Relaxed structures from a DFT study of interstitial H in amorphous In-Zn oxide (In:Zn = 1:2)

They can include metastable forms and reference structures, such as a clean host or a free molecule. Learned potentials proposed many of the starting structures, and made any amorphous part.

A periodic cell (HIn24O84Zn48, charge +1), relaxed in r2SCAN:
157
Lattice="12.4829 0 0 0 12.4829 0 0 0 12.4829" pbc="T T T"
In 4.886 7.925 0.281
O 11.994 12.003 0.492
O 8.144 3.62 0.611
O 2.333 4.561 0.63
In 8.4 8.975 0.629
O 11.705 3.032 0.666
O 8.946 6.811 0.742
O 11.381 8.556 0.83
O 7.409 11.129 0.829
Zn 5.506 11.433 0.811
H 10.338 0.324 0.911
O 9.463 0.784 0.942
Zn 0.089 1.347 0.908
O 2.079 1.623 0.927
O 2.835 7.787 0.933
O 4.972 2.753 1.131
O 5.729 6.016 1.086
O 2.183 10.852 1.062
Zn 9.823 2.852 1.27
Zn 4.238 4.584 1.415
O 11.343 5.78 1.397
In 0.491 4.591 1.648
O 5.063 9.656 1.685
Zn 6.773 3.045 1.938
Zn 3.648 1.681 2.182
Zn 12.232 7.795 2.348
In 0.454 11.37 2.309
O 4.641 12.457 2.416
In 8.208 12.087 2.488
In 9.592 6.007 2.662
O 8.383 9.044 2.696
O 12.303 0.866 2.84
Zn 2.793 7.294 2.821
In 3.484 10.655 2.787
O 1.027 6.453 2.908
O 9.741 3.847 2.969
O 7.433 1.473 3.073
O 3.739 5.582 3.109
Zn 5.786 6.029 3.119
Zn 6.486 9.4 3.066
O 12.332 9.645 3.312
O 9.951 11.427 3.276
O 6.194 4.173 3.414
O 0.603 3.797 3.561
O 1.972 11.734 3.728
Zn 1.144 1.834 3.771
O 10.805 7.393 3.778
In 10.178 9.442 3.779
Zn 5.773 0.575 3.914
O 3.007 2.427 3.88
O 5.722 7.803 3.937
O 2.947 8.912 3.932
O 6.74 11.239 3.914
Zn 8.698 2.577 4.099
Zn 10.956 0.265 4.151
Zn 11.261 3.58 4.208
O 8.338 6.103 4.297
In 2.646 4.468 4.462
Zn 0.14 6.014 4.571
Zn 1.151 9.222 4.737
O 10.451 1.974 4.905
Zn 7.137 7.295 5.188
Zn 4.359 8.412 5.27
In 5.942 3.705 5.397
O 5.347 1.575 5.51
O 10.992 5.04 5.533
Zn 1.345 12.077 5.53
O 0.433 7.661 5.703
Zn 6.998 10.757 5.728
O 1.067 1.621 5.761
O 7.944 3.115 5.806
O 11.768 12.061 5.792
Zn 10.989 7.482 5.864
O 10.329 9.422 5.918
O 1.344 5.092 5.992
In 3.168 1.871 6.077
O 3.938 3.91 6.113
In 8.84 5.13 6.123
O 7.227 8.934 6.218
O 6.644 5.615 6.289
O 3.744 6.993 6.418
O 1.202 10.277 6.392
O 3.28 12.306 6.476
O 4.75 9.885 6.562
In 11.585 1.462 6.7
Zn 5.168 0.041 6.891
Zn 7.999 1.457 6.878
Zn 11.723 10.46 6.857
O 7.099 12.183 7.012
Zn 12.176 4.766 7.081
In 1.779 6.885 7.13
O 9.619 6.954 7.117
Zn 8.916 8.783 7.111
Zn 5.255 6.295 7.396
In 2.96 10.37 7.46
O 9.765 1.266 7.672
O 11.835 3.164 8.008
Zn 3.314 4.255 7.989
Zn 6.102 9.407 7.959
O 2.657 2.412 8.186
O 8.908 4.654 8.215
O 12.279 6.379 8.373
O 2.089 8.523 8.57
O 5.066 0.91 8.702
Zn 9.464 2.932 8.694
O 5.252 4.568 8.668
O 7.496 2.101 8.761
Zn 5.682 2.703 8.828
O 5.522 7.662 8.825
O 11.692 10.179 8.816
O 12.168 0.516 8.882
O 2.497 5.744 8.867
O 8.21 9.106 8.861
In 10 6.303 9.124
In 0.838 2.254 9.197
Zn 7.218 4.948 9.196
In 6.978 0.02 9.338
O 2.813 11.345 9.277
O 5.941 10.693 9.418
Zn 10.316 0.675 9.492
Zn 3.378 0.966 9.57
In 0.212 8.362 9.643
In 3.607 7.496 9.691
Zn 0.672 5.408 9.912
In 9.778 9.947 9.871
In 0.795 11.531 9.872
O 8.965 11.92 9.991
Zn 7.084 8.017 10.059
O 8.099 6.356 10.254
O 10.673 8.017 10.27
Zn 4.368 10.78 10.472
O 9.878 2.364 10.56
O 1.742 0.814 10.733
O 0.792 3.631 10.728
Zn 4.723 4.515 10.731
O 10.916 5.293 10.742
O 3.978 2.711 10.852
O 6.667 4.135 10.943
O 0.79 6.928 11.197
O 3.787 9.049 11.182
O 0.637 9.887 11.159
Zn 8 2.634 11.302
Zn 11.285 3.502 11.287
O 4.088 6.232 11.305
O 6.993 0.955 11.382
Zn 5.23 1.629 11.949
Zn 2.302 2.926 11.898
O 4.404 12.207 11.892
O 6.798 8.237 11.967
O 9.605 10.238 11.952
Zn 8.487 12.117 11.951
In 11.029 6.87 12.121
Zn 2.302 6.303 12.234
In 7.469 5.63 12.273
Zn 2.147 9.318 12.317
Zn 11.538 10.225 12.426
Zn 2.534 12.461 12.437

A periodic cell (HIn24O84Zn48, charge +1), relaxed in HSE06:
157
Lattice="12.4829 0 0 0 12.4829 0 0 0 12.4829" pbc="T T T"
In 4.886 7.927 0.261
O 11.976 11.99 0.538
O 8.136 3.621 0.615
O 2.304 4.566 0.627
In 8.391 8.971 0.625
O 11.706 3.032 0.667
O 8.926 6.808 0.757
O 11.415 8.538 0.796
O 7.41 11.144 0.84
Zn 5.502 11.429 0.824
H 10.341 0.314 0.922
Zn 0.083 1.343 0.931
O 2.074 1.612 0.914
O 2.852 7.79 0.916
O 9.471 0.773 0.952
O 4.962 2.749 1.14
O 5.723 6.016 1.066
O 2.181 10.849 1.062
Zn 9.823 2.864 1.275
Zn 4.22 4.579 1.41
O 11.32 5.769 1.389
In 0.475 4.604 1.65
O 5.058 9.649 1.686
Zn 6.761 3.046 1.951
Zn 3.632 1.67 2.182
In 0.472 11.369 2.317
Zn 12.208 7.811 2.354
O 4.623 12.445 2.429
In 8.206 12.092 2.491
In 9.589 6.016 2.668
O 8.391 9.064 2.679
Zn 2.778 7.289 2.798
In 3.479 10.637 2.776
O 12.324 0.851 2.862
O 1.01 6.465 2.882
O 9.729 3.859 2.971
O 7.439 1.473 3.077
O 3.722 5.574 3.103
Zn 5.763 6.033 3.101
Zn 6.49 9.4 3.061
O 12.306 9.664 3.31
O 6.192 4.186 3.426
O 9.895 11.443 3.361
O 0.587 3.825 3.559
O 1.974 11.677 3.74
Zn 1.118 1.876 3.797
O 10.784 7.416 3.762
In 10.167 9.457 3.79
Zn 5.777 0.566 3.913
O 2.995 2.436 3.879
O 5.73 7.8 3.939
O 2.942 8.901 3.916
O 6.742 11.239 3.912
Zn 8.701 2.581 4.108
Zn 10.97 0.265 4.168
Zn 11.24 3.607 4.216
O 8.367 6.113 4.32
In 2.669 4.463 4.47
Zn 0.178 6.014 4.566
Zn 1.146 9.226 4.728
O 10.464 1.984 4.909
Zn 7.136 7.293 5.19
Zn 4.343 8.399 5.262
In 5.952 3.705 5.396
O 5.345 1.58 5.505
O 10.994 5.067 5.536
Zn 1.347 12.077 5.531
O 0.436 7.654 5.7
Zn 7.057 10.771 5.718
O 1.078 1.614 5.768
O 7.946 3.125 5.812
Zn 10.979 7.467 5.843
O 11.772 12.074 5.819
O 10.325 9.411 5.918
O 1.366 5.096 5.978
In 3.173 1.865 6.067
O 3.951 3.895 6.104
In 8.837 5.139 6.138
O 7.23 8.946 6.221
O 6.645 5.613 6.291
O 3.733 6.98 6.413
O 1.201 10.274 6.39
O 3.29 12.313 6.482
O 4.718 9.859 6.567
In 11.586 1.47 6.7
Zn 5.177 0.061 6.907
Zn 8.008 1.458 6.885
Zn 11.719 10.454 6.856
O 7.106 12.185 7.008
Zn 12.185 4.775 7.071
In 1.778 6.885 7.128
O 9.627 6.946 7.133
Zn 8.913 8.764 7.119
Zn 5.245 6.291 7.39
In 2.951 10.375 7.445
O 9.777 1.288 7.677
Zn 6.083 9.403 7.944
O 11.884 3.154 7.978
Zn 3.321 4.244 7.981
O 2.663 2.402 8.179
O 8.91 4.664 8.223
O 12.288 6.371 8.369
O 2.079 8.509 8.571
O 5.079 0.9 8.724
Zn 9.433 2.934 8.708
O 5.26 4.557 8.666
O 7.498 2.086 8.764
O 2.511 5.745 8.85
O 5.517 7.658 8.824
O 11.688 10.174 8.823
O 12.172 0.515 8.901
Zn 5.691 2.693 8.868
O 8.234 9.1 8.876
In 9.999 6.307 9.136
In 0.849 2.242 9.183
Zn 7.219 4.964 9.204
In 6.99 0.012 9.342
O 2.806 11.328 9.26
O 5.952 10.697 9.401
Zn 10.313 0.683 9.493
Zn 3.377 0.96 9.557
In 0.215 8.362 9.649
In 3.605 7.499 9.678
Zn 0.688 5.409 9.9
In 9.786 9.941 9.879
In 0.802 11.526 9.851
O 8.973 11.913 9.999
Zn 7.085 8.023 10.061
O 8.098 6.361 10.274
O 10.687 8.012 10.266
Zn 4.378 10.778 10.456
O 9.88 2.373 10.562
O 1.748 0.798 10.715
O 0.789 3.619 10.701
Zn 4.731 4.528 10.721
O 10.906 5.302 10.748
O 3.98 2.723 10.855
O 6.674 4.14 10.944
O 0.639 9.903 11.145
O 0.798 6.926 11.181
O 3.79 9.046 11.165
Zn 8 2.63 11.313
Zn 11.295 3.509 11.282
O 4.083 6.242 11.288
O 6.991 0.955 11.375
Zn 5.221 1.626 11.946
Zn 2.294 2.927 11.892
O 4.409 12.198 11.89
O 6.788 8.269 11.969
O 9.599 10.213 11.951
Zn 8.486 12.117 11.958
In 11.032 6.865 12.119
Zn 2.308 6.308 12.227
In 7.476 5.616 12.281
Zn 2.155 9.324 12.303
Zn 11.537 10.223 12.422
Zn 2.537 12.457 12.425

A periodic cell (In24O84Zn48), relaxed in r2SCAN:
156
Lattice="12.4829 0 0 0 12.4829 0 0 0 12.4829" pbc="T T T"
Zn 2.567 0.065 0.099
O 12.3 11.894 0.136
In 4.896 7.936 0.294
O 11.607 2.945 0.642
O 8.088 3.744 0.611
O 2.318 4.543 0.609
In 8.416 9 0.624
O 8.973 6.82 0.72
O 7.485 11.148 0.82
Zn 5.581 11.444 0.815
O 9.472 0.916 0.931
Zn 11.482 0.995 0.869
O 2.845 7.765 0.943
O 11.381 8.502 0.862
O 2.191 1.651 1.102
O 5.042 2.808 1.122
O 5.717 6.043 1.093
O 2.297 10.81 1.058
Zn 9.718 2.96 1.279
Zn 4.214 4.599 1.385
O 11.376 5.741 1.396
In 0.453 4.433 1.573
O 5.126 9.661 1.691
Zn 6.788 3.124 1.975
Zn 3.802 1.696 2.201
In 0.563 11.353 2.188
Zn 12.298 7.746 2.334
In 8.312 12.23 2.407
O 4.74 12.44 2.451
O 12.229 0.728 2.711
In 9.598 6.055 2.656
O 8.421 8.942 2.693
Zn 2.794 7.285 2.84
In 3.552 10.669 2.809
O 1.054 6.399 2.937
O 9.733 3.908 2.997
O 7.437 1.536 3.095
O 3.742 5.568 3.099
Zn 5.749 6.061 3.132
Zn 6.557 9.428 3.078
O 12.386 9.66 3.249
O 9.962 11.4 3.243
Zn 1.238 1.71 3.465
O 0.623 3.677 3.484
O 6.237 4.234 3.465
In 10.219 9.431 3.737
O 2.012 11.814 3.673
O 10.868 7.387 3.783
O 3.057 2.411 3.868
O 2.955 8.933 3.926
O 6.877 11.265 3.897
Zn 5.858 0.562 3.956
O 5.718 7.845 3.952
Zn 10.997 0.203 4.147
Zn 8.713 2.614 4.119
Zn 11.303 3.561 4.174
O 8.39 6.177 4.329
In 2.592 4.431 4.401
Zn 0.093 6.041 4.567
Zn 1.152 9.23 4.722
O 10.462 1.948 4.836
Zn 7.124 7.311 5.196
Zn 4.356 8.466 5.301
In 5.928 3.705 5.421
O 5.357 1.559 5.535
O 10.998 4.998 5.526
Zn 1.333 12.08 5.487
O 1.046 1.606 5.602
O 0.438 7.682 5.712
Zn 7.167 10.802 5.703
O 7.944 3.121 5.826
O 11.745 12.068 5.83
O 1.326 5.101 5.944
Zn 11.002 7.532 5.893
O 10.314 9.446 5.895
In 3.131 1.864 6.027
O 3.91 3.908 6.083
In 8.854 5.139 6.113
O 7.192 8.971 6.227
O 6.656 5.628 6.298
O 3.755 6.989 6.388
O 1.183 10.293 6.362
O 3.245 12.321 6.514
In 11.603 1.512 6.633
O 4.651 9.908 6.633
Zn 5.152 0.01 6.9
Zn 8 1.446 6.879
Zn 11.716 10.478 6.901
O 7.105 12.174 7.025
Zn 12.189 4.766 7.072
In 1.801 6.875 7.103
O 9.631 6.97 7.119
Zn 8.899 8.789 7.101
Zn 5.249 6.303 7.389
In 2.865 10.422 7.548
O 9.798 1.291 7.653
Zn 6.056 9.451 7.947
O 11.903 3.14 7.974
Zn 3.315 4.235 7.964
O 2.645 2.398 8.16
O 8.91 4.659 8.203
O 12.28 6.363 8.366
O 5.245 4.557 8.641
O 2.088 8.511 8.557
O 5.067 0.887 8.716
O 7.481 2.084 8.741
Zn 9.394 2.922 8.707
Zn 5.668 2.691 8.849
O 2.505 5.737 8.839
O 5.514 7.675 8.811
O 8.209 9.142 8.85
O 11.656 10.148 8.827
O 12.187 0.489 9.058
In 9.995 6.303 9.127
In 0.851 2.244 9.221
Zn 7.201 4.974 9.164
In 6.974 0.016 9.382
O 2.739 11.374 9.386
Zn 10.315 0.677 9.476
O 5.929 10.689 9.456
Zn 3.382 0.972 9.579
In 0.2 8.354 9.611
In 3.607 7.498 9.688
Zn 0.693 5.389 9.896
In 9.782 9.95 9.874
Zn 7.072 8.061 10.035
O 8.966 11.932 10.014
O 8.078 6.391 10.21
In 0.77 11.627 10.237
O 10.67 7.999 10.285
Zn 4.348 10.815 10.509
O 9.836 2.367 10.553
O 0.771 3.635 10.742
Zn 4.711 4.516 10.729
O 10.872 5.267 10.739
O 1.83 0.938 10.825
O 3.986 2.725 10.859
O 6.668 4.17 10.912
O 0.782 6.895 11.182
O 3.822 9.043 11.183
O 0.676 9.764 11.161
Zn 7.982 2.675 11.344
Zn 11.269 3.479 11.274
O 4.08 6.234 11.3
O 6.999 0.985 11.392
O 4.425 12.221 11.942
Zn 5.234 1.65 11.953
Zn 2.258 2.815 11.959
O 6.82 8.208 11.966
O 9.651 10.232 11.955
Zn 8.61 12.227 11.988
In 11.042 6.832 12.118
In 7.446 5.704 12.241
Zn 2.288 6.286 12.237
Zn 2.185 9.282 12.315
Zn 11.558 10.128 12.427

A periodic cell (In24O84Zn48), relaxed in HSE06:
156
Lattice="12.4829 0 0 0 12.4829 0 0 0 12.4829" pbc="T T T"
Zn 2.507 0.027 0.031
In 4.896 7.94 0.273
O 12.262 11.868 0.308
O 8.073 3.74 0.617
O 2.286 4.554 0.618
In 8.402 9.001 0.619
O 11.603 2.952 0.661
O 8.952 6.822 0.738
O 11.439 8.483 0.805
O 7.478 11.166 0.829
Zn 5.561 11.444 0.815
Zn 11.474 1.005 0.948
O 2.862 7.776 0.919
O 9.459 0.915 0.965
O 2.188 1.63 1.023
O 5.017 2.797 1.132
O 5.707 6.045 1.071
O 2.293 10.807 1.065
Zn 9.71 2.973 1.291
Zn 4.194 4.586 1.391
O 11.338 5.722 1.387
In 0.433 4.457 1.588
O 5.12 9.653 1.683
Zn 6.763 3.113 1.984
Zn 3.738 1.668 2.18
In 0.579 11.377 2.23
Zn 12.266 7.786 2.345
In 8.292 12.23 2.419
O 4.711 12.434 2.447
In 9.596 6.06 2.665
O 8.43 8.984 2.675
O 12.234 0.746 2.79
Zn 2.775 7.281 2.804
In 3.546 10.652 2.79
O 1.028 6.427 2.896
O 9.715 3.915 3.009
O 7.435 1.536 3.107
O 3.723 5.566 3.097
Zn 5.734 6.064 3.108
Zn 6.554 9.433 3.066
O 12.346 9.691 3.261
O 9.862 11.432 3.395
O 0.6 3.739 3.507
O 6.225 4.243 3.469
Zn 1.172 1.774 3.569
O 2.024 11.755 3.701
O 10.839 7.419 3.761
In 10.201 9.457 3.761
Zn 5.839 0.56 3.942
O 3.023 2.417 3.862
O 5.739 7.836 3.945
O 2.95 8.918 3.904
O 6.835 11.264 3.895
Zn 8.713 2.611 4.136
Zn 10.986 0.217 4.199
Zn 11.271 3.592 4.201
O 8.414 6.18 4.349
In 2.622 4.428 4.417
Zn 0.15 6.035 4.556
Zn 1.146 9.227 4.707
O 10.469 1.974 4.883
Zn 7.135 7.316 5.196
Zn 4.346 8.427 5.266
In 5.94 3.713 5.417
O 5.354 1.577 5.521
O 11.002 5.049 5.532
Zn 1.342 12.08 5.499
O 1.063 1.605 5.641
O 0.442 7.668 5.704
Zn 7.17 10.809 5.692
O 7.942 3.138 5.836
O 1.354 5.103 5.937
Zn 10.988 7.491 5.856
O 10.334 9.422 5.907
O 11.766 12.079 5.867
In 3.146 1.857 6.021
O 3.926 3.894 6.074
In 8.847 5.15 6.133
O 7.229 8.981 6.229
O 6.656 5.632 6.297
O 3.743 6.98 6.39
O 1.199 10.282 6.359
O 3.282 12.32 6.498
O 4.673 9.865 6.591
In 11.611 1.507 6.669
Zn 5.177 0.061 6.914
Zn 8.012 1.454 6.89
Zn 11.729 10.456 6.886
O 7.117 12.183 7.016
Zn 12.199 4.776 7.063
In 1.796 6.874 7.107
O 9.64 6.959 7.139
Zn 8.918 8.775 7.117
Zn 5.241 6.3 7.384
In 2.912 10.394 7.475
O 9.8 1.321 7.668
Zn 6.065 9.437 7.927
O 11.951 3.145 7.96
Zn 3.322 4.223 7.956
O 2.658 2.385 8.153
O 8.909 4.672 8.216
O 12.296 6.359 8.367
O 5.253 4.549 8.64
O 2.087 8.495 8.555
O 5.089 0.883 8.739
Zn 9.373 2.933 8.728
O 7.487 2.073 8.755
O 2.518 5.732 8.825
O 5.518 7.671 8.811
O 11.69 10.161 8.839
Zn 5.683 2.686 8.901
O 8.252 9.132 8.873
O 12.184 0.501 8.98
In 9.997 6.307 9.139
In 0.868 2.23 9.21
Zn 7.202 4.992 9.179
O 2.784 11.328 9.3
In 6.995 0.01 9.387
O 5.958 10.69 9.426
Zn 10.317 0.693 9.477
Zn 3.387 0.959 9.561
In 0.219 8.336 9.631
In 3.609 7.496 9.676
Zn 0.708 5.381 9.89
In 9.804 9.95 9.891
Zn 7.082 8.065 10.04
In 0.801 11.552 10.002
O 8.987 11.929 10.031
O 8.085 6.391 10.24
O 10.692 7.999 10.273
Zn 4.373 10.802 10.48
O 9.843 2.373 10.562
O 1.798 0.844 10.742
O 0.775 3.611 10.725
Zn 4.712 4.521 10.719
O 10.877 5.275 10.743
O 3.976 2.726 10.851
O 6.668 4.174 10.915
O 0.689 9.816 11.127
O 0.797 6.89 11.167
O 3.826 9.038 11.162
Zn 11.279 3.484 11.287
O 4.074 6.237 11.281
O 6.989 0.983 11.386
Zn 7.976 2.669 11.355
O 4.41 12.203 11.918
Zn 5.205 1.631 11.957
Zn 2.255 2.832 11.952
O 6.812 8.238 11.968
O 9.649 10.206 11.958
Zn 8.604 12.234 12.005
In 11.036 6.826 12.119
Zn 2.297 6.294 12.235
In 7.448 5.69 12.255
Zn 2.194 9.309 12.298
Zn 11.57 10.14 12.417

A periodic cell (HIn24O84Zn48, charge +1), relaxed in r2SCAN:
157
Lattice="12.4829 0 0 0 12.4829 0 0 0 12.4829" pbc="T T T"
Zn 2.573 0.07 0.113
O 12.302 11.888 0.126
In 4.883 7.948 0.276
O 11.603 2.927 0.636
O 8.096 3.776 0.632
O 2.31 4.547 0.568
In 8.42 8.996 0.636
O 8.997 6.819 0.7
O 7.488 11.139 0.835
Zn 5.584 11.441 0.818
O 9.469 0.911 0.947
Zn 11.484 0.982 0.865
O 2.832 7.763 0.937
O 11.385 8.497 0.867
O 2.196 1.67 1.099
O 5.68 6.038 1.073
O 2.294 10.809 1.056
O 5.06 2.83 1.171
Zn 9.713 2.936 1.277
Zn 4.175 4.596 1.314
O 11.43 5.726 1.339
In 0.468 4.381 1.552
O 5.127 9.652 1.694
Zn 6.796 3.179 2.004
Zn 3.8 1.692 2.205
In 0.557 11.333 2.185
Zn 12.303 7.753 2.343
In 8.302 12.242 2.417
O 4.735 12.438 2.452
In 9.69 6.022 2.559
O 12.231 0.71 2.707
O 8.414 8.902 2.709
Zn 2.758 7.28 2.829
In 3.551 10.662 2.805
O 9.745 3.904 2.994
O 1.035 6.392 2.95
O 7.423 1.566 3.101
O 3.705 5.53 3.069
Zn 5.599 6.133 3.069
Zn 6.561 9.436 3.076
O 12.37 9.641 3.257
O 9.939 11.388 3.262
Zn 1.242 1.686 3.469
O 0.624 3.658 3.475
O 6.434 4.403 3.532
In 10.209 9.417 3.747
O 2.003 11.792 3.674
O 10.814 7.343 3.797
O 3.061 2.404 3.875
H 7.625 5.313 3.944
O 2.957 8.919 3.922
O 6.872 11.274 3.894
Zn 5.847 0.561 3.955
O 5.728 7.849 3.972
Zn 11.003 0.183 4.145
Zn 8.74 2.57 4.133
Zn 11.314 3.546 4.176
O 8.309 6.021 4.225
In 2.561 4.415 4.398
Zn 0.061 6.047 4.571
Zn 1.159 9.245 4.724
O 10.472 1.934 4.835
Zn 7.075 7.301 5.249
Zn 4.342 8.48 5.312
In 5.926 3.697 5.439
O 5.368 1.579 5.529
O 10.973 4.972 5.535
Zn 1.338 12.082 5.49
O 1.049 1.605 5.605
O 0.446 7.686 5.703
Zn 7.164 10.81 5.7
O 7.953 3.129 5.828
O 11.75 12.068 5.83
O 1.307 5.105 5.932
O 10.331 9.437 5.903
In 3.132 1.867 6.034
Zn 11.036 7.549 5.958
O 3.914 3.923 6.073
In 8.891 5.089 6.19
O 7.218 8.973 6.208
O 6.707 5.637 6.305
O 3.779 6.97 6.374
O 1.193 10.299 6.366
O 3.264 12.323 6.507
In 11.604 1.504 6.64
O 4.663 9.906 6.643
Zn 5.161 0.019 6.906
Zn 8.003 1.444 6.898
Zn 11.725 10.492 6.908
O 7.104 12.175 7.027
Zn 12.194 4.762 7.077
In 1.817 6.873 7.086
O 9.596 6.955 7.085
Zn 8.911 8.809 7.106
Zn 5.26 6.291 7.401
In 2.875 10.434 7.553
O 9.799 1.29 7.665
O 11.907 3.137 7.971
Zn 3.32 4.237 7.967
Zn 6.068 9.459 7.956
O 2.66 2.401 8.161
O 8.924 4.645 8.254
O 12.261 6.382 8.336
O 2.096 8.514 8.535
O 5.258 4.56 8.631
O 5.071 0.88 8.725
Zn 9.391 2.901 8.746
O 7.475 2.087 8.751
O 2.496 5.739 8.825
O 5.52 7.676 8.807
O 8.207 9.142 8.845
O 11.645 10.153 8.821
Zn 5.658 2.687 8.893
O 12.194 0.49 9.066
In 9.993 6.315 9.128
In 0.858 2.246 9.213
Zn 7.203 4.97 9.186
In 6.975 0.019 9.401
O 2.74 11.38 9.393
Zn 10.325 0.668 9.489
O 5.942 10.686 9.476
Zn 3.385 0.957 9.58
In 0.205 8.373 9.582
In 3.605 7.507 9.674
Zn 0.669 5.394 9.878
In 9.776 9.956 9.877
Zn 7.07 8.066 10.04
O 8.966 11.935 10.026
O 8.081 6.399 10.206
O 10.673 8.008 10.269
In 0.773 11.639 10.261
Zn 4.351 10.824 10.515
O 9.836 2.356 10.584
O 0.773 3.639 10.73
Zn 4.712 4.532 10.732
O 10.905 5.271 10.714
O 1.843 0.952 10.831
O 4.017 2.732 10.867
O 6.667 4.178 10.93
O 0.781 6.912 11.152
O 3.817 9.049 11.177
O 0.67 9.764 11.152
Zn 11.274 3.482 11.271
O 4.071 6.245 11.286
O 7.004 0.991 11.414
Zn 7.983 2.684 11.373
Zn 2.259 2.808 11.931
Zn 5.243 1.658 11.98
O 6.827 8.178 11.978
O 9.649 10.225 11.96
O 4.429 12.229 11.952
Zn 8.609 12.221 12
In 11.088 6.848 12.083
In 7.443 5.728 12.237
Zn 2.273 6.299 12.213
Zn 2.176 9.285 12.306
Zn 11.555 10.122 12.422

A periodic cell (HIn24O84Zn48, charge +1), relaxed in HSE06:
157
Lattice="12.4829 0 0 0 12.4829 0 0 0 12.4829" pbc="T T T"
Zn 2.515 0.031 0.045
In 4.883 7.95 0.257
O 12.264 11.859 0.304
O 8.082 3.771 0.636
O 2.282 4.556 0.578
In 8.411 8.994 0.628
O 11.602 2.933 0.656
O 8.973 6.819 0.718
O 11.425 8.479 0.817
O 7.481 11.156 0.843
Zn 5.565 11.441 0.819
Zn 11.477 0.991 0.946
O 2.85 7.774 0.913
O 9.457 0.911 0.981
O 2.199 1.649 1.02
O 5.671 6.038 1.055
O 2.291 10.806 1.065
O 5.037 2.819 1.182
Zn 9.707 2.948 1.287
Zn 4.156 4.584 1.324
O 11.391 5.704 1.323
In 0.451 4.406 1.566
O 5.12 9.645 1.684
Zn 6.775 3.166 2.011
Zn 3.739 1.666 2.186
In 0.572 11.357 2.228
Zn 12.265 7.795 2.355
In 8.283 12.24 2.429
O 4.705 12.431 2.449
In 9.686 6.027 2.561
O 8.424 8.949 2.689
O 12.237 0.729 2.79
Zn 2.743 7.276 2.793
In 3.546 10.643 2.788
O 1.007 6.422 2.901
O 9.729 3.914 3.004
O 7.424 1.564 3.114
O 3.693 5.53 3.073
Zn 5.598 6.126 3.052
Zn 6.557 9.439 3.063
O 12.327 9.67 3.269
O 9.84 11.424 3.416
O 0.602 3.723 3.498
O 6.429 4.404 3.539
Zn 1.175 1.752 3.574
O 2.011 11.721 3.708
O 10.78 7.372 3.776
In 10.188 9.445 3.769
Zn 5.83 0.559 3.94
O 3.027 2.408 3.87
O 2.951 8.902 3.9
O 6.829 11.271 3.89
H 7.633 5.321 3.956
O 5.747 7.837 3.962
Zn 8.738 2.573 4.148
Zn 10.99 0.199 4.199
Zn 11.282 3.579 4.201
O 8.314 6.018 4.232
In 2.594 4.412 4.415
Zn 0.128 6.04 4.556
Zn 1.154 9.244 4.709
O 10.476 1.963 4.881
Zn 7.085 7.309 5.25
Zn 4.332 8.436 5.276
In 5.938 3.702 5.438
O 5.364 1.596 5.514
O 10.969 5.025 5.541
Zn 1.345 12.082 5.504
O 1.066 1.604 5.644
O 0.45 7.672 5.693
Zn 7.173 10.818 5.686
O 7.952 3.146 5.84
O 1.334 5.105 5.925
Zn 11.021 7.507 5.908
O 10.35 9.414 5.914
O 11.768 12.081 5.87
In 3.147 1.859 6.029
O 3.932 3.908 6.064
In 8.883 5.098 6.208
O 7.253 8.983 6.208
O 6.709 5.644 6.304
O 3.765 6.958 6.379
O 1.206 10.287 6.364
O 3.299 12.322 6.492
O 4.682 9.86 6.601
In 11.609 1.502 6.677
Zn 5.187 0.069 6.92
Zn 8.014 1.452 6.912
Zn 11.737 10.468 6.894
O 7.118 12.183 7.014
Zn 12.2 4.776 7.065
In 1.811 6.871 7.092
O 9.603 6.944 7.101
Zn 8.928 8.793 7.12
Zn 5.252 6.286 7.397
In 2.92 10.405 7.48
O 9.801 1.324 7.683
Zn 6.074 9.446 7.936
O 11.958 3.143 7.954
Zn 3.328 4.226 7.962
O 2.674 2.388 8.153
O 8.923 4.66 8.265
O 12.278 6.38 8.337
O 2.095 8.499 8.535
O 5.267 4.553 8.631
O 5.092 0.874 8.747
O 7.476 2.079 8.766
Zn 9.363 2.914 8.771
O 2.508 5.735 8.814
O 5.525 7.673 8.807
O 11.684 10.171 8.838
O 8.252 9.132 8.867
O 12.191 0.506 8.99
Zn 5.666 2.682 8.954
In 9.995 6.319 9.138
In 0.877 2.235 9.201
Zn 7.203 4.989 9.199
O 2.783 11.334 9.307
In 6.994 0.014 9.406
O 5.97 10.686 9.446
Zn 10.327 0.687 9.492
Zn 3.389 0.937 9.557
In 0.223 8.357 9.601
In 3.609 7.506 9.661
Zn 0.677 5.387 9.875
In 9.8 9.958 9.891
Zn 7.083 8.069 10.042
In 0.802 11.565 10.025
O 8.986 11.934 10.041
O 8.091 6.4 10.234
O 10.697 8.008 10.255
Zn 4.378 10.811 10.486
O 9.841 2.364 10.595
O 1.811 0.861 10.75
O 0.779 3.615 10.714
Zn 4.714 4.541 10.722
O 10.917 5.278 10.712
O 4.011 2.735 10.856
O 6.666 4.184 10.933
O 0.79 6.909 11.144
O 0.683 9.815 11.123
O 3.822 9.045 11.156
Zn 11.284 3.485 11.285
O 4.064 6.251 11.269
O 6.993 0.991 11.408
Zn 7.974 2.678 11.385
Zn 2.256 2.817 11.919
O 4.415 12.21 11.929
Zn 5.214 1.639 11.984
O 6.82 8.2 11.981
O 9.645 10.2 11.959
Zn 8.604 12.229 12.016
In 11.094 6.841 12.078
In 7.443 5.717 12.249
Zn 2.282 6.305 12.212
Zn 2.188 9.314 12.291
Zn 11.564 10.132 12.414
